Relaxed structures: IrPd on amorphous HfO2

The learned potential PET-MAD made the oxide and the electrode by melting and quenching. DFT then relaxed the atoms toward forces of 0.1 eV/Å.

A periodic stack of oxide and electrode (Hf42Ir42O84Pd42), relaxed in r2SCAN:
210
Lattice="10.5 0 0 0 10.5 0 0 0 27.0489" pbc="T T T"
Hf 5.79 3.612 0.006
Hf 4.292 9.777 0.002
Hf 0.984 0.986 0.273
O 7.621 4.815 0.548
Hf 10.152 8.159 0.611
Hf 7.515 0.762 0.688
O 9.46 1.606 0.774
O 5.562 1.786 0.944
O 0.863 9.672 1.235
O 10.201 4.233 1.316
O 8.619 9.423 1.414
O 1.222 7.206 1.542
O 6.007 9.912 1.47
O 6.698 6.94 1.721
O 2.177 4.868 1.839
O 3.595 9.022 1.786
O 5.401 4.298 1.93
O 9.374 6.882 2.075
O 1.1 1.861 2.165
O 7.589 2.706 2.265
Hf 9.628 2.709 2.636
Hf 7.207 5.012 2.609
Hf 0.537 5.574 2.721
Hf 1.916 8.655 2.832
Hf 5.298 2.486 2.885
Hf 7.948 8.133 2.85
O 3.765 0.957 2.979
Hf 4.981 9.822 3.207
O 9.066 4.569 3.558
Hf 2.101 1.831 3.844
O 1.218 10.231 3.938
O 6.139 1.001 3.976
O 9.123 1.38 4.06
O 0.868 3.622 4.079
O 7.486 6.411 4.118
O 1.019 7.138 4.11
O 6.554 8.889 4.132
O 3.77 3.114 4.177
O 3.567 8.678 4.271
O 6.479 3.845 4.398
O 9.264 8.748 4.526
Hf 10.136 0.085 5.204
Hf 7.336 1.945 5.349
O 4.611 5.953 5.344
Hf 8.306 5.222 5.527
O 1.042 1.588 5.641
Hf 4.559 4.02 5.787
O 8.866 3.235 5.924
O 10.338 5.432 5.995
Hf 0.16 7.491 5.96
Hf 3.927 7.657 5.957
Hf 7.426 8.78 6.007
O 8.036 0.162 6.063
Hf 0.683 3.523 6.197
O 8.529 7.114 6.433
O 5.786 2.535 6.474
O 2.623 3.868 6.49
O 5.48 8.79 6.504
O 2.039 7.511 6.637
O 10.404 9.384 6.839
Pd 8.954 2.255 7.855
Pd 6.939 5.551 7.964
Pd 3.749 5.496 8.072
Pd 9.793 4.966 8.312
Pd 4.917 9.868 8.355
Pd 6.14 1.87 8.496
Pd 3.275 2.794 8.528
Pd 2.947 7.949 8.643
Pd 7.237 8.501 8.849
Ir 10.099 10.177 8.752
Pd 2.168 0.263 8.916
Pd 10.246 7.506 9.29
Pd 0.672 2.622 9.435
Ir 5.273 4.293 9.672
Pd 1.699 5.204 9.717
Ir 7.7 3.706 9.815
Ir 5.293 6.838 9.779
Ir 8.763 1.368 10.185
Ir 4.213 1.08 10.261
Ir 6.603 0.188 10.423
Pd 8.004 6.387 10.36
Ir 4.263 8.981 10.743
Ir 9.919 4.568 10.848
Pd 1.668 8.853 10.752
Ir 8.825 9.244 10.796
Ir 0.432 0.496 11.105
Ir 3.283 3.468 11.115
Pd 3.322 6.562 11.458
Ir 5.917 2.562 11.693
Pd 0.576 6.722 11.708
Ir 6.514 8.356 11.807
Pd 6.018 5.299 11.974
Ir 8.423 3.068 12.184
Ir 0.61 2.785 12.278
Pd 2.701 1.159 12.403
Ir 5.196 0.138 12.56
Ir 8.745 7.356 12.651
Pd 8.843 0.505 12.825
Ir 2.014 4.863 12.906
Pd 0.128 8.977 13.069
Pd 2.869 8.921 13.214
Ir 4.346 3.794 13.513
Ir 9.888 5.069 13.51
Pd 4.736 6.985 13.721
Ir 6.816 3.362 14.084
Pd 0.819 0.647 14.154
Pd 7.198 5.982 14.185
Ir 7.266 8.633 14.314
Ir 6.872 0.8 14.422
Ir 1.201 6.913 14.377
Pd 9.529 2.626 14.56
Ir 2.086 2.86 14.562
Ir 4.213 1.468 14.75
Ir 4.858 9.496 14.895
Ir 3.002 5.249 15.234
Ir 9.31 7.184 15.259
Pd 9.371 9.923 15.443
Ir 5.519 4.861 15.82
Ir 0.534 4.519 15.861
Ir 3.204 7.852 15.854
Ir 2.284 10.314 16.017
Pd 8.352 4.517 16.061
Ir 5.834 7.442 16.149
Ir 6.083 2.376 16.353
Ir 0.735 1.898 16.581
Ir 0.712 8.284 16.625
Ir 6.787 9.975 16.599
Pd 8.59 1.59 16.731
Pd 3.641 3.332 16.979
Ir 4.494 0.389 17.11
Ir 1.882 6.177 17.358
Pd 9.837 6.107 17.748
Pd 8.583 8.482 17.691
Pd 4.388 6.079 17.911
Pd 7.102 6.174 17.941
Pd 0.08 10.37 18.212
Pd 7.414 3.371 18.276
Pd 1.382 3.816 18.318
Pd 2.783 8.914 18.274
Ir 2.442 1.162 18.354
Pd 5.719 8.586 18.557
Pd 7.441 0.522 18.88
Pd 5.083 2.044 18.923
Pd 9.823 2.315 19.026
O 7.153 4.949 19.773
O 2.512 1.635 20.352
O 0.026 5.915 20.392
Hf 6.797 6.75 20.636
O 4.814 6.841 20.763
O 9.153 3.285 20.938
O 1.916 8.274 20.925
Hf 1.625 10.332 20.876
O 7.298 1.14 20.982
O 8.484 7.798 21.041
O 10.158 9.715 21.021
O 5.077 2.646 21.132
Hf 7.176 3.379 21.101
O 6.24 9.168 21.174
O 3.716 9.989 21.191
Hf 10.485 7.651 21.304
Hf 0.305 4.245 21.387
Hf 5.397 0.556 21.686
O 2.426 4.575 21.685
Hf 8.174 9.804 21.844
Hf 3.121 2.706 21.937
Hf 3.861 8.109 21.851
O 6.944 5.395 22.15
O 0.988 2.354 22.191
O 1.505 10.31 22.975
O 4.056 1.337 23.141
O 7.235 3.133 23.113
O 9.073 0.73 23.168
O 0.279 5.163 23.205
O 6.592 0.269 23.309
O 0.093 7.759 23.301
O 2.671 7.333 23.451
O 8.129 8.706 23.514
O 4.437 5.455 23.594
O 4.859 8.573 23.572
Hf 2.348 5.199 23.677
Hf 0.265 1.378 23.795
Hf 6.377 4.897 23.992
O 2.639 3.22 24.061
Hf 7.61 1.715 24.494
Hf 1.502 8.879 24.491
O 6.479 6.945 24.591
Hf 6.585 9.13 24.628
O 9.473 2.562 24.829
Hf 9.705 6.521 24.761
O 5.634 2.995 24.965
Hf 4.316 7.068 25.013
O 8.186 5.085 25.098
Hf 3.932 1.909 25.162
O 0.659 0.115 25.41
O 5.138 0.282 25.509
O 2.723 5.8 25.614
O 3.105 8.679 25.745
O 0.467 7.829 25.808
O 7.673 0.013 25.874
O 0.138 5.241 25.975
O 5.409 5.432 26.136
O 8.623 7.521 26.275
O 5.553 8.223 26.396
O 7.521 2.529 26.452
O 0.942 2.837 26.48
Hf 9.341 3.719 26.534
O 2.937 0.812 26.748
O 3.711 3.375 26.705
Hf 6.94 6.613 26.772
Hf 2.026 4.466 26.999

A periodic stack of oxide and electrode (Hf42Ir42O84Pd42), relaxed in r2SCAN:
210
Lattice="10.5 0 0 0 10.5 0 0 0 26.8179" pbc="T T T"
O 3.227 3.93 0.028
O 6.696 1.01 0.06
O 9.396 0.259 0.228
Hf 2.543 1.954 0.297
Hf 5.582 7.093 0.497
O 8.226 3.5 0.599
O 1.307 5.908 0.573
Hf 5.108 10.407 0.632
Hf 6.263 2.929 0.662
O 3.947 8.698 0.872
O 3.795 6.287 1.019
O 1.071 8.536 1.018
O 6.59 8.883 1.091
O 9.415 5.55 1.347
O 4.44 1.874 1.352
O 9.136 8.328 1.375
O 1.92 0.558 1.676
Hf 10.18 3.681 1.722
O 6.976 6.348 1.81
Hf 10.332 10.079 1.841
O 1.752 3.16 1.993
Hf 3.318 4.625 2.127
Hf 0.161 6.948 2.133
O 5.283 4.169 2.197
O 10.082 1.731 2.431
O 6.849 2.284 2.603
O 5.09 10.403 2.671
Hf 7.545 8.226 2.883
O 8.482 10.207 2.882
O 0.543 5.089 3.245
O 1.966 7.598 3.242
Hf 3.574 9.038 3.178
Hf 6.907 4.711 3.388
O 5.195 7.925 3.393
Hf 1.747 1.605 3.493
Hf 5.109 1.755 3.579
O 8.768 3.724 3.623
Hf 8.408 1.515 3.738
O 9.333 7.432 3.716
O 3.4 2.951 3.802
O 0.687 10.197 3.8
O 3.404 5.495 3.898
O 3.343 0.442 4.28
O 7.038 6.389 4.404
O 5.735 3.845 4.747
O 6.603 1.107 4.849
O 0.593 2.428 4.849
O 7.27 8.833 4.833
Hf 0.053 4.287 5.03
Hf 2.312 6.831 5.138
O 3.435 8.549 5.204
O 9.071 0.727 5.493
Hf 3.889 4.152 5.519
Hf 5.482 7.717 5.479
Hf 8.622 7.164 5.703
Hf 0.12 9.773 5.674
O 1.814 4.887 5.825
O 0.565 7.749 5.772
O 9.218 5.305 6.064
O 4.185 6.182 6.132
O 3.93 2.19 6.235
Hf 3.648 0.215 6.421
O 5.385 9.638 6.352
Hf 7.327 10.361 6.368
O 1.647 0.062 6.526
O 8.95 9.009 6.655
O 6.898 7.14 6.782
Pd 8.473 2.302 7.315
Pd 1.422 7.761 8.089
Pd 9.394 4.915 8.24
Pd 4.053 7.137 8.19
Pd 6.267 3.864 8.285
Pd 3.812 2.287 8.419
Pd 0.543 2.487 8.391
Pd 1.794 4.99 8.543
Pd 9.16 8.024 8.531
Pd 1.824 0.172 8.705
Pd 6.387 1.11 8.653
Pd 6.824 6.581 8.726
Pd 9.204 0.381 9.097
Pd 4.295 9.656 9.136
Pd 4.249 4.973 9.663
Ir 7.1 9.319 9.755
Pd 8.21 2.94 9.873
Ir 0.149 6.425 10.063
Pd 0.351 9.142 10.296
Ir 10.494 3.904 10.428
Ir 2.45 3.286 10.512
Pd 2.659 7.436 10.579
Pd 5.282 2.696 10.722
Pd 5.364 7.579 10.678
Ir 3.127 0.913 10.767
Pd 6.698 5.031 10.849
Ir 8.548 7.628 11.001
Pd 0.449 1.385 11.067
Ir 5.448 0.148 11.296
Ir 7.864 0.831 11.348
Ir 1.592 5.292 11.977
Ir 9.07 5.369 12.013
Pd 4.184 5.67 12.274
Pd 1.981 9.616 12.328
Ir 0.305 7.514 12.393
Ir 7.8 3.125 12.509
Ir 7.139 9.095 12.536
Pd 9.692 10.053 12.589
Ir 10.444 3.317 13.026
Pd 6.558 6.539 12.986
Pd 4.508 8.642 12.954
Ir 2.57 3.089 13.146
Ir 3.866 0.761 13.327
Pd 5.208 3.4 13.269
Ir 6.49 1.017 13.571
Ir 2.497 7.232 13.686
Ir 1.118 1.119 13.998
Ir 8.834 7.38 14.004
Ir 8.969 1.565 14.337
Ir 8.392 4.767 14.432
Ir 0.467 5.687 14.359
Ir 3.216 4.966 14.729
Pd 0.126 9.322 14.911
Ir 7.965 9.692 14.888
Ir 2.802 9.536 15.044
Ir 5.877 5.353 15.165
Ir 5.348 9.89 15.207
Ir 6.742 2.899 15.414
Ir 1.105 3.399 15.422
Ir 3.127 1.769 15.538
Ir 6.712 7.671 15.808
Pd 4.129 7.329 15.884
Ir 1.508 7.366 16.093
Ir 0.162 1.098 16.504
Ir 9.166 3.24 16.451
Ir 4.522 3.657 16.497
Ir 9.273 7.66 16.492
Ir 7.9 0.942 16.717
Ir 10.474 5.382 16.908
Ir 5.316 1.266 16.965
Ir 7.921 5.594 16.964
Ir 1.534 9.63 17.24
Pd 2.653 5.371 17.443
Pd 4.522 9.327 17.663
Pd 5.379 5.818 17.794
Pd 2.856 1.144 18.008
Pd 9.395 9.736 18.021
Pd 1.089 3.218 18.096
Pd 6.848 3.306 18.103
Pd 7.134 7.995 18.278
Pd 0.642 7.521 18.509
Pd 6.732 0.165 18.854
Pd 9.246 1.874 18.858
Pd 4.143 3.374 18.972
O 7.254 4.33 20.034
O 2.414 0.712 20.102
O 10.155 6.536 20.068
Hf 8.137 6.115 20.364
O 7.326 7.924 20.392
Hf 1.087 2.142 20.563
O 5.344 10.118 20.649
O 1.498 4.082 20.968
O 9.73 1.832 21.077
O 4.365 2.852 21.278
Hf 3.885 0.691 21.423
Hf 6.138 3.96 21.647
Hf 0.742 5.922 21.654
Hf 6.719 9.176 21.82
O 8.757 9.838 21.911
O 6.672 5.856 21.992
O 9.232 5.585 22.057
O 2.787 6.007 22.199
O 2.106 1.9 22.408
O 2.875 9.6 22.478
O 7.615 3.1 22.618
Hf 2.895 3.865 22.56
O 6.694 0.585 22.745
Hf 8.665 1.228 22.669
O 0.841 7.683 22.759
O 5.112 8.031 22.843
O 4.805 4.534 23.266
Hf 3.066 7.718 23.307
O 7.79 8.069 23.341
O 0.72 4.72 23.437
Hf 9.796 8.811 23.391
O 4.312 0.994 23.479
Hf 9.059 4.418 23.64
O 0.13 0.144 23.732
Hf 6.415 6.775 23.88
O 9.647 2.564 24.017
Hf 2.575 0.248 24.201
O 2.743 3.582 24.544
O 7.407 5.097 24.563
Hf 5.991 0.898 24.685
O 8.192 0.489 24.756
O 2.328 6.382 25.014
O 2.661 8.87 25.003
Hf 4.546 4.493 25.283
O 4.859 6.621 25.269
O 9.561 8.573 25.3
O 5.664 2.817 25.425
O 9.748 5.195 25.447
Hf 10.061 1.293 25.473
Hf 1.256 4.766 25.511
O 5.987 9.563 25.5
O 1.468 0.898 25.752
O 3.893 0.732 25.956
O 7.29 7.267 26.003
Hf 8.006 9.311 26.294
O 0.452 3.012 26.627
Hf 8.095 5.466 26.623
O 6.032 4.935 26.745
Hf 2.447 7.574 26.738

A periodic stack of oxide and electrode (Hf42Ir42O84Pd42), relaxed in r2SCAN:
210
Lattice="10.5 0 0 0 10.5 0 0 0 26.6338" pbc="T T T"
O 5.4 3.462 0.054
O 4.617 9.08 0.058
Hf 1.03 0.132 0.291
O 0.424 8.71 0.332
O 9.215 0.238 0.581
Hf 4.7 5.391 0.619
O 9.104 7.012 0.649
Hf 7.749 3.435 0.747
O 2.89 7.059 0.695
O 7.211 8.816 0.725
O 6.967 5.245 0.863
Hf 3.723 2.569 1.134
O 5.442 1.093 1.174
Hf 0.76 6.957 1.252
O 9.671 3.083 1.662
O 1.782 3.234 1.744
O 2.389 9.668 1.693
O 5.339 6.999 1.808
Hf 7.39 7.061 1.795
Hf 3.997 8.528 2.004
O 0.657 0.722 2.223
O 4.232 4.372 2.238
Hf 9.181 1.083 2.503
O 10.484 5.589 2.545
O 7.438 2.501 2.552
O 3.937 1.995 3.057
O 0.52 7.96 3.07
O 7.605 0.015 3.176
Hf 5.851 1.179 3.186
O 4.852 9.843 3.19
O 8.382 7.923 3.264
Hf 0.571 3.774 3.37
Hf 1.311 9.73 3.481
O 7.215 5.516 3.724
O 3.06 8.145 3.909
O 9.641 2.318 4.145
O 2.139 5.15 4.07
Hf 3.762 3.835 4.19
Hf 9.805 6.701 4.344
O 9.943 10.256 4.286
O 5.854 2.893 4.477
Hf 7.93 3.682 4.514
O 1.948 2.762 4.596
O 9.694 4.72 4.746
Hf 7.641 9.159 4.805
O 2.38 0.007 5.01
O 4.502 5.614 5.085
O 5.897 8.19 5.07
O 6.04 0.272 5.161
Hf 4.281 9.503 5.267
Hf 2.67 6.688 5.354
Hf 6.442 6.231 5.471
O 8.278 7.295 5.642
O 0.732 7.134 5.674
Hf 9.474 1.019 5.848
O 7.847 2.133 5.93
Hf 2.449 1.683 6.226
O 3.996 3.037 6.157
O 7.2 4.557 6.202
Hf 5.804 1.937 6.354
O 3.547 8.121 6.505
O 8.407 9.96 6.479
O 4.163 0.55 6.696
O 0.519 1.791 6.734
Pd 0.465 6.836 7.949
Pd 2.723 4.98 7.958
Pd 7.896 4.6 8.258
Pd 5.239 6.122 8.336
Pd 5.026 3.501 8.357
Pd 7.695 7.292 8.526
Pd 3.007 7.602 8.535
Pd 7.504 10 8.484
Pd 0.287 4.234 8.611
Pd 2.273 10.201 8.717
Pd 4.836 0.777 8.8
Pd 0.18 1.577 8.793
Pd 7.263 2.044 8.898
Pd 2.656 2.448 9.217
Pd 5.325 8.662 9.344
Pd 9.8 8.757 9.57
Ir 9.459 6.029 10.132
Ir 1.53 6.051 10.219
Ir 9.007 3.426 10.31
Pd 9.006 0.704 10.512
Ir 6.368 4.024 10.455
Pd 3.732 4.683 10.51
Ir 6.313 6.615 10.679
Ir 6.359 0.264 10.844
Ir 1.718 8.555 10.758
Ir 1.397 0.689 10.929
Ir 3.81 10.092 11.084
Ir 4.64 2.224 11.285
Ir 3.92 7.404 11.402
Ir 8.341 7.882 11.67
Ir 2.122 2.906 11.872
Ir 0.11 4.503 11.995
Ir 7.97 5.138 12.126
Pd 7.467 2.349 12.163
Ir 10.351 9.594 12.157
Ir 0.23 7.014 12.338
Ir 5.883 8.815 12.375
Pd 10.243 1.867 12.691
Pd 5.256 5.207 12.686
Pd 2.496 5.639 12.821
Ir 8.002 10.346 12.829
Pd 2.775 0.591 13.284
Pd 2.122 8.508 13.429
Pd 5.471 0.848 13.593
Ir 3.884 3.105 13.695
Ir 6.978 6.904 13.723
Ir 4.443 7.447 14.129
Ir 9.179 8.272 14.105
Ir 6.39 3.368 14.223
Ir 1.339 3.642 14.243
Pd 9.134 4.061 14.261
Pd 0.344 10.405 14.587
Ir 8.156 1.532 14.746
Ir 0.674 6.163 14.998
Pd 6.757 9.375 14.953
Ir 3.101 5.212 15.395
Ir 3.988 9.854 15.374
Ir 2.636 1.735 15.616
Ir 5.638 5.578 15.594
Pd 8.412 6.324 15.791
Ir 0.043 2.17 15.944
Ir 2.574 7.79 15.971
Ir 4.731 3.212 16.201
Ir 7.473 3.878 16.398
Ir 10.413 8.321 16.424
Ir 8.972 0.043 16.613
Ir 5.328 7.864 16.587
Pd 5.97 0.927 16.652
Ir 1.794 10.068 16.713
Ir 9.932 4.5 16.845
Ir 7.756 8.444 17.177
Pd 1.887 3.595 17.398
Pd 1.31 6.243 17.617
Ir 8.73 2.233 17.773
Pd 4.045 5.279 17.855
Pd 3.547 1.407 18.009
Pd 6.711 5.818 18.136
Pd 3.855 9.26 18.153
Pd 0.654 1.178 18.294
Pd 9.262 6.674 18.396
Pd 6.28 3.084 18.587
Pd 7.573 0.131 18.837
Pd 6.171 8.172 19.208
Pd 9.612 4.211 19.322
O 1.575 6.681 19.845
O 1.114 10.3 19.929
O 3.723 4.542 19.965
O 4.046 1.195 20.126
Hf 1.815 4.671 20.146
O 9.242 8.003 20.309
Hf 0.78 8.383 20.536
O 1.396 2.682 20.822
Hf 5.336 5.33 20.762
O 4.932 7.354 20.85
O 7.757 0.856 20.851
O 6.22 3.305 20.933
Hf 2.306 0.883 21.095
Hf 5.797 1.258 21.279
O 9.53 4.158 21.415
Hf 8.199 9.411 21.428
Hf 9.082 6.321 21.691
O 6.092 9.741 21.703
O 7.116 5.498 21.821
O 2.278 9.054 21.886
Hf 4.368 8.831 22.054
O 1.891 4.762 22.209
O 0.321 7.194 22.202
O 10.03 9.63 22.249
O 3.97 0.459 22.503
Hf 7.747 3.587 22.459
O 7.756 7.726 22.548
Hf 0.546 3.199 22.696
O 4.583 5.428 22.691
O 1.566 1.418 23.03
O 6.579 1.962 23.075
O 9.255 2.379 23.398
O 9.094 5.284 23.474
Hf 6.321 6.462 23.668
Hf 0.732 8.662 23.657
O 4.924 8.119 23.794
Hf 2.968 4.992 24.017
O 3.862 2.992 24.093
O 6.725 4.365 24.112
O 2.21 6.923 24.257
Hf 3.105 1.035 24.351
O 1.253 3.857 24.466
O 9.925 7.627 24.732
Hf 5.725 2.728 24.763
O 2.433 9.564 24.775
O 5.029 0.772 25.001
O 7.75 10.093 25.039
O 10.354 10.125 24.957
Hf 9.087 1.25 25.072
O 7.419 6.904 25.236
O 4.623 6.081 25.263
Hf 9.143 5.828 25.374
Hf 3.546 7.889 25.399
O 0.279 1.846 25.987
O 7.335 1.918 26.008
O 9.11 3.886 25.96
Hf 8.965 8.827 26.145
O 2.723 1.339 26.414
O 2.982 4.289 26.398
O 0.509 5.64 26.375
Hf 6.178 10.364 26.406
Hf 0.891 3.684 26.573

A periodic stack of oxide and electrode (Hf42Ir42O84Pd42), relaxed in r2SCAN:
210
Lattice="10.5 0 0 0 10.5 0 0 0 26.9589" pbc="T T T"
Hf 8.1 4.758 0.124
Hf 8.692 9.002 0.22
O 4.625 0.092 0.283
Hf 5.548 6.798 0.334
O 1.772 0.132 0.45
O 6.841 8.539 0.782
O 1.249 5.09 0.956
O 1.975 7.817 0.981
O 9.792 7.422 1.059
O 4.748 3.245 1.168
O 6.85 0.984 1.261
O 4.374 8.259 1.304
O 6.884 5.648 1.492
O 10.352 1.966 1.659
O 2.37 2.865 1.72
O 9.215 4.545 1.73
O 3.855 5.706 1.88
O 9.332 9.773 1.969
Hf 5.609 9.864 2.091
Hf 2.204 0.851 2.344
Hf 0.544 3.859 2.402
Hf 8.465 1.239 2.538
O 4.034 0.49 2.692
Hf 3.155 7.363 2.756
Hf 10.282 8.129 2.899
Hf 4.12 3.835 2.967
O 7.542 2.907 3.115
O 1.408 9.581 3.197
Hf 7.797 4.892 3.368
O 1.254 6.779 3.449
O 7.16 10.295 3.473
O 4.785 8.619 3.637
O 8.908 6.835 3.672
O 2.175 4.25 3.774
O 5.618 4.907 3.795
O 9.746 3.945 4.131
O 1.677 1.526 4.176
O 9.398 1.02 4.413
O 4.341 2.536 4.591
O 3.437 6.881 4.775
O 9.797 9 4.85
Hf 0.911 10.293 5.119
Hf 1.769 5.736 5.246
O 7.504 5.607 5.345
Hf 7.845 10.263 5.343
Hf 4.378 8.756 5.579
Hf 2.51 2.727 5.688
Hf 5.33 5.425 5.744
Hf 8.866 7.071 5.738
Hf 9.652 2.689 5.763
O 2.544 9.487 5.83
O 5.718 10.315 5.768
O 0.89 3.927 6.033
O 3.411 4.65 6.011
O 7.682 1.621 6.163
Hf 5.472 1.839 6.241
O 0.257 6.655 6.165
O 0.626 1.385 6.422
O 5.955 3.737 6.534
O 5.313 7.276 6.537
O 7.838 8.618 6.453
O 3.616 1.764 7.015
Pd 9.143 3.93 8.108
Pd 1.363 4.148 8.108
Pd 8.161 1.33 8.388
Pd 6.388 4.299 8.482
Pd 0.167 6.598 8.496
Pd 8.044 6.459 8.618
Pd 5.356 6.981 8.637
Pd 8.444 9.132 8.572
Pd 0.336 1.684 8.671
Pd 2.788 6.519 8.707
Pd 5.57 1.887 9.043
Pd 5.79 9.601 9.012
Pd 2.999 2.188 9.126
Pd 0.611 9.266 9.096
Pd 3.273 9.207 9.56
Pd 4.182 4.672 10.127
Ir 7.981 2.99 10.389
Ir 1.42 4.758 10.479
Ir 9.482 0.322 10.593
Ir 9.465 5.202 10.581
Ir 9.511 7.764 10.648
Ir 6.87 7.789 10.668
Ir 6.831 5.238 10.785
Pd 1.589 0.632 10.949
Pd 6.815 0.554 10.876
Ir 1.692 7.426 10.934
Ir 4.155 0.768 11.144
Ir 10.401 2.734 11.067
Ir 4.335 7.228 11.143
Ir 2.774 2.919 11.695
Pd 5.551 2.95 11.702
Ir 0.342 9.173 12.29
Ir 2.973 9.211 12.298
Pd 5.535 9.246 12.285
Ir 2.896 5.498 12.393
Ir 8.228 9.362 12.354
Ir 8.424 1.556 12.62
Ir 8.531 4.124 12.703
Ir 5.465 5.391 12.826
Pd 0.317 6.269 12.775
Pd 8.026 6.688 12.79
Pd 0.718 3.605 13.432
Ir 2.947 1.088 13.556
Pd 0.299 0.855 13.717
Pd 5.893 0.932 13.772
Ir 6.549 3.389 14.162
Pd 3.846 3.716 14.242
Pd 4.096 7.028 14.227
Pd 1.68 8.23 14.429
Pd 9.515 8.29 14.421
Pd 6.768 8.494 14.457
Ir 4.152 9.55 14.696
Ir 8.293 0.214 14.792
Ir 8.944 2.789 14.894
Pd 9.425 5.46 14.852
Pd 1.814 5.561 14.987
Ir 6.495 5.874 15.08
Ir 1.81 2.627 15.621
Ir 1.951 0.01 15.847
Ir 4.183 1.407 15.855
Ir 10.215 0.998 16.381
Ir 8.123 7.389 16.448
Ir 6.258 10.326 16.373
Ir 4.249 5.433 16.489
Ir 5.279 7.767 16.546
Ir 5.665 3.36 16.574
Ir 0.179 8.805 16.663
Ir 10.275 3.66 16.947
Pd 7.974 4.684 16.942
Ir 0.134 6.268 17.094
Pd 2.488 7.513 17.072
Pd 7.861 2.003 17.339
Ir 2.038 4.522 17.383
Ir 3.918 9.79 17.381
Ir 8.495 9.88 17.404
Pd 2.405 1.577 18.014
Ir 5.154 1.459 18.27
Pd 6.787 6.314 18.587
Ir 4.017 3.87 18.651
Pd 9.185 7.661 18.716
Pd 6.308 8.968 18.67
Pd 10.179 1.851 18.803
Pd 4.226 6.601 18.905
Pd 6.641 3.683 19.077
O 1.398 0.619 19.683
O 0.205 7.683 20.124
O 5.021 0.736 20.441
O 3.087 9.463 20.647
Hf 3.057 1.178 20.75
O 3.819 3.203 20.666
Hf 0.983 9.405 20.661
O 10.356 2.389 20.967
O 6.953 8.474 20.955
Hf 8.654 3.326 21.084
O 8.988 5.358 21.063
O 6.507 4.242 21.17
O 4.947 6.855 21.191
Hf 3.718 5.178 21.306
Hf 7.166 6.367 21.317
Hf 4.932 9.022 21.275
O 7.548 1.693 21.44
O 1.847 5.521 21.5
O 9.801 10.171 21.538
Hf 5.724 2.367 21.728
Hf 0.148 6.476 21.732
O 1.757 0.36 22.283
O 8.767 7.573 22.448
Hf 8.042 9.53 22.424
O 1.11 8.194 22.463
O 6.072 10.205 22.621
Hf 10.437 1.353 22.716
O 3.949 1.708 22.687
O 4.032 8.766 23.128
O 9.158 3.088 23.197
O 4.274 4.726 23.16
O 6.914 5.835 23.338
O 1.323 2.904 23.394
O 6.403 2.975 23.63
O 10.162 5.763 23.595
O 8.794 0.52 23.686
Hf 2.155 9.284 23.735
O 7.32 8.636 24.283
Hf 2.825 1.87 24.354
Hf 8.491 6.839 24.416
Hf 5.631 4.661 24.534
Hf 5.5 9.59 24.516
Hf 7.929 2.046 24.648
O 0.982 0.583 24.651
Hf 0.309 4.151 24.664
O 3.493 10.47 24.948
O 6.372 0.797 25.264
O 1.873 8.248 25.417
O 4.173 2.865 25.526
O 1.763 5.342 25.502
O 9.655 8.029 25.602
O 9.56 2.835 25.733
O 4.803 8.166 25.797
O 9.569 5.478 25.942
O 7.034 6.154 25.878
O 1.652 2.818 25.996
O 6.956 3.332 26.166
O 4.532 5.37 26.207
O 9.065 0.329 26.432
Hf 0.279 1.278 26.543
Hf 0.73 6.837 26.594
Hf 3.174 9.149 26.779
Hf 5.547 1.835 26.909
Hf 2.921 4.199 26.944
